Relaxed point defects in SnCu2SSe2 (Cc)

Each is one defect in a periodic cell, named by the atoms that it adds and removes. Nearby atoms may have rearranged, and its site needn't be the most stable one. Unless it was free, the lattice is the bulk crystal's, which may come from another functional.

Cu in place of one Sn atom (Cu17S8Se16Sn7, charge -1), loosely relaxed in r2SCAN:
48
Lattice="-5.7449 -5.955 6.5101 5.7449 -5.955 -6.5101 7.9861 -5.955 6.4667" pbc="T T T"
Cu 7.987 -8.776 -3.252
Sn 4.636 -7.058 -3.316
Se 3.388 -4.846 -2.527
Se 3.378 -9.102 -2.42
S 6.944 -6.924 -2.441
Cu 6.746 -6.812 -0.146
Cu 3.396 -9.197 0.023
Cu 10.348 -9.09 0.05
Cu 0.122 -10.776 0.1
Sn 6.941 -10.812 0.099
Sn 3.478 -4.868 0.115
Cu -0.047 -3.04 0.06
Se 2.225 -7.136 0.712
S 2.26 -10.936 0.786
S 9.28 -10.94 0.799
Se 5.64 -8.739 0.82
S 5.838 -4.978 0.847
Se 2.232 -2.743 0.827
Cu 2.121 -11.05 3.039
Cu 9.035 -11.031 3.086
Cu -1.292 -5.088 3.092
Cu 5.681 -5.083 3.146
Cu -1.212 -8.77 3.176
Cu 9.076 -14.806 3.259
Cu 5.688 -8.79 3.255
Sn 2.352 -7.081 3.345
Sn 5.782 -13.019 3.357
Se 4.459 -10.793 3.94
Se 1.063 -4.845 3.961
Se 4.497 -15.096 4.108
S 8.119 -12.886 4.054
Se 1.022 -9.138 4.07
Se 7.942 -9.101 4.074
S -2.211 -6.936 4.07
S 4.684 -6.926 4.08
Cu 7.855 -12.881 6.359
Cu 4.53 -6.834 6.394
Cu -2.46 -6.726 6.364
Cu 1.094 -9.088 6.503
Sn 4.643 -10.805 6.603
Se 6.854 -6.901 7.138
Se 3.335 -13.039 7.202
Se -0.112 -7.085 7.209
Se 6.854 -14.842 7.261
S 6.986 -10.932 7.282
Se 3.334 -8.726 7.333
Sn 3.405 -12.9 9.882
Se 2.182 -10.774 10.625

Cu in place of one Sn atom (Cu17S8Se16Sn7, charge -2, atomic moments summing to 0.9 μB), loosely relaxed in r2SCAN:
48
Lattice="-5.7449 -5.955 6.5101 5.7449 -5.955 -6.5101 7.9861 -5.955 6.4667" pbc="T T T"
Cu 7.973 -8.768 -3.256
Sn 4.634 -7.061 -3.314
Se 3.388 -4.845 -2.532
Se 3.381 -9.106 -2.414
S 6.936 -6.919 -2.434
Cu 6.747 -6.811 -0.142
Cu 3.395 -9.191 0.031
Cu 10.344 -9.069 0.045
Cu 0.127 -10.795 0.111
Sn 6.948 -10.813 0.104
Sn 3.473 -4.866 0.111
Cu -0.049 -3.041 0.059
Se 2.225 -7.143 0.711
S 2.271 -10.939 0.799
S 9.288 -10.929 0.791
Se 5.651 -8.748 0.822
S 5.828 -4.981 0.842
Se 2.234 -2.74 0.821
Cu 2.118 -11.051 3.045
Cu 9.029 -11.029 3.078
Cu -1.296 -5.091 3.086
Cu 5.676 -5.085 3.143
Cu -1.218 -8.77 3.162
Cu 9.074 -14.813 3.264
Cu 5.686 -8.793 3.259
Sn 2.352 -7.089 3.348
Sn 5.788 -13.018 3.369
S 8.128 -12.886 4.049
Se 4.465 -10.797 3.953
Se 1.069 -4.847 3.964
Se 4.489 -15.086 4.093
Se 1.022 -9.135 4.084
Se 7.948 -9.092 4.069
S -2.214 -6.939 4.066
S 4.682 -6.926 4.078
Cu 7.853 -12.88 6.354
Cu 4.522 -6.831 6.394
Cu -2.462 -6.724 6.354
Cu 1.085 -9.082 6.517
Sn 4.653 -10.803 6.609
Se 6.849 -6.904 7.128
Se 3.342 -13.027 7.195
Se -0.109 -7.08 7.223
Se 6.85 -14.846 7.254
S 6.997 -10.936 7.28
Se 3.339 -8.737 7.333
Sn 3.402 -12.893 9.872
Se 2.177 -10.787 10.625

Sn in place of one Se atom (Cu16S8Se15Sn9, charge -2), loosely relaxed in r2SCAN:
48
Lattice="-5.7449 -5.955 6.5101 5.7449 -5.955 -6.5101 7.9861 -5.955 6.4667" pbc="T T T"
Cu 7.972 -8.812 -3.278
Sn 4.662 -7.018 -3.07
Se 3.409 -9.201 -2.549
Se 3.436 -4.775 -2.523
S 7.002 -6.951 -2.396
Cu 3.473 -9.331 -0.159
Cu 6.702 -6.793 -0.114
Cu 10.163 -9.088 -0.008
Cu 0.049 -3.141 0.041
Sn 7.024 -10.681 0.085
Sn 0.054 -10.803 0.151
Sn 3.519 -4.952 0.22
Sn 2.124 -7.311 0.454
Se 5.525 -8.707 0.822
Se 2.303 -2.76 0.807
S 2.377 -11.001 0.863
S 9.334 -10.972 0.893
Cu -1.192 -5.174 3.048
Cu 5.577 -5.109 3.109
Cu 2.14 -11.029 3.156
Cu 9.063 -11.028 3.164
Cu -1.118 -8.76 3.244
Sn 2.408 -7.083 3.193
Cu 9.086 -14.72 3.287
Sn 5.719 -12.999 3.257
Cu 5.636 -8.75 3.254
S 8.034 -12.865 4.016
Se 4.488 -10.779 3.969
S -2.18 -6.934 4.045
Se 1.099 -4.88 3.978
Se 4.485 -15.071 4.078
Se 7.906 -9.108 4.068
Se 1.09 -9.085 4.157
S 4.688 -6.905 4.174
Cu 7.751 -12.783 6.258
Cu -2.404 -6.793 6.305
Cu 4.512 -6.832 6.437
Sn 4.619 -10.728 6.628
Cu 1.095 -8.966 6.554
Se -0.102 -6.955 7.135
Se 3.321 -13.002 7.212
S 7 -10.962 7.247
Se 6.828 -7.107 7.249
Se 6.699 -14.708 7.287
S 0.16 -10.834 7.372
Se 3.313 -8.668 7.385
Sn 3.465 -13.017 9.839
Se 2.192 -10.786 10.486

Sn in place of one Cu atom (Cu15S8Se16Sn9, charge +3), loosely relaxed in r2SCAN:
48
Lattice="-5.7449 -5.955 6.5101 5.7449 -5.955 -6.5101 7.9861 -5.955 6.4667" pbc="T T T"
Cu 7.999 -8.795 -3.151
Sn 4.679 -7.07 -3.017
Se 3.374 -4.834 -2.521
Se 3.359 -9.141 -2.398
S 7.026 -6.911 -2.425
Cu 6.751 -6.82 -0.159
Sn 0.169 -10.687 0.05
Cu 3.399 -9.08 0.029
Cu 10.243 -9.095 -0.033
Sn 0.024 -3.081 -0.009
Sn 6.906 -10.804 0.075
Sn 3.561 -4.979 0.089
Se 2.185 -7.108 0.738
S 2.443 -10.944 0.844
S 9.239 -10.929 0.807
Se 5.651 -8.725 0.817
S 5.873 -4.978 0.817
Se 2.392 -2.761 0.921
Cu 9.065 -11.156 3.058
Cu 2.158 -11.035 3.098
Cu 5.573 -5.097 3.064
Cu 9.109 -14.742 3.248
Cu 5.631 -8.774 3.21
Cu -1.281 -5.088 3.16
Sn 5.771 -13.029 3.334
Cu -1.163 -8.809 3.29
Sn 2.335 -7.082 3.382
Se 4.492 -10.786 3.909
Se 7.937 -9.147 3.893
Se 1.061 -4.85 3.952
Se 4.508 -15.103 4.075
S 8.095 -12.908 4.079
Se 1.066 -9.145 4.101
S -2.148 -6.955 4.086
S 4.676 -6.919 4.053
Cu 7.838 -12.86 6.349
Cu -2.375 -6.769 6.342
Cu 4.338 -6.805 6.298
Sn 4.472 -10.795 6.513
Cu 1.099 -9.08 6.511
Se 3.336 -13.066 7.181
Se -0.086 -7.086 7.205
Se 6.68 -6.894 7.236
Se 6.722 -14.734 7.346
S 6.879 -11.07 7.337
Se 3.326 -8.706 7.344
Sn 3.532 -12.896 9.795
Se 2.153 -10.764 10.415

Sn in place of one Cu atom (Cu15S8Se16Sn9, charge +1), loosely relaxed in r2SCAN:
48
Lattice="-5.7449 -5.955 6.5101 5.7449 -5.955 -6.5101 7.9861 -5.955 6.4667" pbc="T T T"
Cu 7.948 -8.825 -3.238
Sn 4.65 -7.069 -3.116
Se 3.365 -4.856 -2.514
S 6.975 -6.977 -2.398
Se 3.297 -9.077 -2.327
Cu 6.742 -6.854 -0.124
Cu 3.516 -9.302 0.044
Sn 0.074 -10.753 0.111
Sn 7.028 -10.836 0.103
Sn 3.604 -4.849 0.144
S 9.395 -10.87 0.735
Se 5.715 -8.811 0.843
S 2.368 -11.002 0.873
Se 2.659 -7.212 0.926
Se 2.185 -2.858 0.856
Cu 9.023 -10.998 2.969
Cu 2.125 -11.103 3.149
Cu 5.598 -5.132 3.08
Sn 5.61 -13.054 3.179
Cu -1.192 -8.805 3.255
Cu 5.675 -8.789 3.261
Cu -1.328 -5.08 3.37
Sn 2.404 -7.096 3.512
S 8.005 -12.946 3.568
Se 4.465 -10.793 3.913
Se 4.47 -15.127 4.044
Se 1.049 -4.878 3.98
Se 1.039 -9.163 4.076
Se 7.909 -9.172 4.083
S -2.232 -6.993 4.103
S 4.748 -6.939 4.136
Sn 8.223 -12.227 6.143
Cu 4.622 -14.934 6.448
Cu -2.544 -6.864 6.356
Cu 4.53 -6.81 6.403
Sn 4.405 -10.792 6.549
Cu 7.909 -9.15 6.513
Cu 1.017 -9.03 6.479
Se -0.193 -7.047 7.084
Se 3.3 -13.069 7.214
Se 6.833 -7.035 7.22
Se 6.862 -14.551 7.274
S 0.176 -10.93 7.339
Se 3.273 -8.671 7.258
S 6.61 -10.673 7.576
Cu 3.362 -8.909 9.654
Sn 3.434 -13.042 9.865
Se 2.167 -10.816 10.458

Sn in place of one Cu atom (Cu15S8Se16Sn9, charge +2, atomic moments summing to 0.8 μB), loosely relaxed in r2SCAN:
48
Lattice="-5.7449 -5.955 6.5101 5.7449 -5.955 -6.5101 7.9861 -5.955 6.4667" pbc="T T T"
Cu 8.025 -8.804 -3.137
Sn 4.663 -7.058 -3.04
Se 3.374 -4.829 -2.495
Se 3.353 -9.136 -2.398
S 7.015 -6.925 -2.443
Cu 6.743 -6.832 -0.182
Cu 3.369 -9.073 0.022
Cu 10.272 -9.091 0.003
Sn 0.063 -3.151 0.023
Sn 6.92 -10.779 0.079
Sn 0.13 -10.731 0.071
Sn 3.6 -4.946 0.118
Se 2.176 -7.076 0.715
S 2.42 -10.938 0.84
S 9.252 -10.937 0.783
Se 5.62 -8.719 0.79
Se 2.564 -2.734 0.961
Cu 9.072 -11.137 3.039
Cu 2.15 -11.042 3.098
Cu 5.575 -5.097 3.067
Cu 5.618 -8.768 3.19
Cu -1.288 -5.094 3.191
Cu 9.104 -14.736 3.251
Sn 5.78 -13.029 3.336
Cu -1.165 -8.815 3.297
Sn 2.319 -7.073 3.362
Se 7.929 -9.131 3.807
Se 4.49 -10.785 3.902
S 4.66 -6.922 4.035
Se 1.057 -4.837 3.951
Se 4.538 -15.104 4.113
S 8.106 -12.888 4.066
Se 1.07 -9.146 4.105
S -2.163 -6.967 4.096
Cu 7.836 -12.842 6.332
Cu 4.313 -6.821 6.269
Cu -2.347 -6.728 6.337
Sn 4.449 -10.82 6.514
Cu 1.101 -9.071 6.517
Se 3.315 -13.075 7.172
Se -0.059 -7.058 7.203
S 0.168 -10.942 7.332
Se 3.327 -8.717 7.342
Se 6.621 -6.851 7.267
Se 6.759 -14.729 7.352
S 6.747 -11.172 7.383
Sn 3.522 -12.922 9.785
Se 2.164 -10.773 10.423
